Relaxed surfaces of V6O13 (C2/m)

Miller indices refer to the conventional cell with roughly a = 11.9 Å, b = 3.7 Å, c = 10.1 Å, beta = 100.9°. A slab's termination, or an adsorbate's site, needn't be the most stable one. Unless it was free, the lattice is the bulk crystal's, which may come from another functional.

A (001) slab with N added as an adsorbate (1 N, 26 O and 12 V atoms, net moment 7 μB), relaxed in RPBE with the first 24 atoms held:
39
Lattice="1.8445 5.9909 0 -7.378 0 0 0 0 22.8564" pbc="T T F"
O -3.689 0 6.02
O 0 0 6.02
O -5.534 2.197 6.069
O -1.845 2.197 6.069
O -3.689 3.793 6.069
O 0 3.793 6.069
V -3.689 1.757 6.505
V 0 1.757 6.505
V -5.534 4.233 6.505
V -1.845 4.233 6.505
O -3.689 1.73 8.152
O 0 1.73 8.152
O -5.534 4.261 8.151
O -1.845 4.261 8.151
O -3.689 0 10.178
O 0 0 10.178
V -3.689 1.759 10.179
V 0 1.759 10.179
O -5.534 2.151 10.179
O -1.845 2.151 10.179
O -3.689 3.84 10.178
O 0 3.84 10.178
V -5.534 4.231 10.178
V -1.845 4.231 10.178
O -3.688 1.721 12.197
O 0.019 1.711 12.208
O -5.566 4.238 12.162
O -1.787 4.295 12.163
V -5.589 4.315 13.824
V -1.92 4.321 13.809
V -3.581 1.671 13.874
V -0.181 1.73 13.858
O -3.624 4.421 14.084
O 0.067 3.646 14.231
O -1.977 2.389 14.331
O 1.424 5.974 14.341
O -1.527 5.989 14.402
N -5.035 2.523 14.637
O -5.941 1.526 14.821

A (001) slab (26 O and 12 V atoms, net moment 6.2 μB), relaxed in RPBE with the first 24 atoms held:
38
Lattice="1.8445 5.9909 0 -7.378 0 0 0 0 22.8564" pbc="T T F"
O -3.689 0 6.02
O 0 0 6.02
O -5.534 2.197 6.069
O -1.845 2.197 6.069
O -3.689 3.793 6.069
O 0 3.793 6.069
V -3.689 1.757 6.505
V 0 1.757 6.505
V -5.534 4.233 6.505
V -1.845 4.233 6.505
O -3.689 1.73 8.152
O 0 1.73 8.152
O -5.534 4.261 8.151
O -1.845 4.261 8.151
O -3.689 0 10.178
O 0 0 10.178
V -3.689 1.759 10.179
V 0 1.759 10.179
O -5.534 2.151 10.179
O -1.845 2.151 10.179
O -3.689 3.84 10.178
O 0 3.84 10.178
V -5.534 4.231 10.178
V -1.845 4.231 10.178
O -3.692 1.731 12.205
O 0.003 1.731 12.213
O -5.531 4.261 12.212
O -1.846 4.254 12.203
V -1.846 4.219 13.849
V -3.696 1.748 13.854
V 0.002 1.77 13.856
V -5.527 4.242 13.858
O -3.687 0.001 14.329
O -5.527 2.186 14.301
O -1.855 2.2 14.296
O -3.694 3.802 14.289
O 0.009 3.785 14.295
O -5.536 5.981 14.343
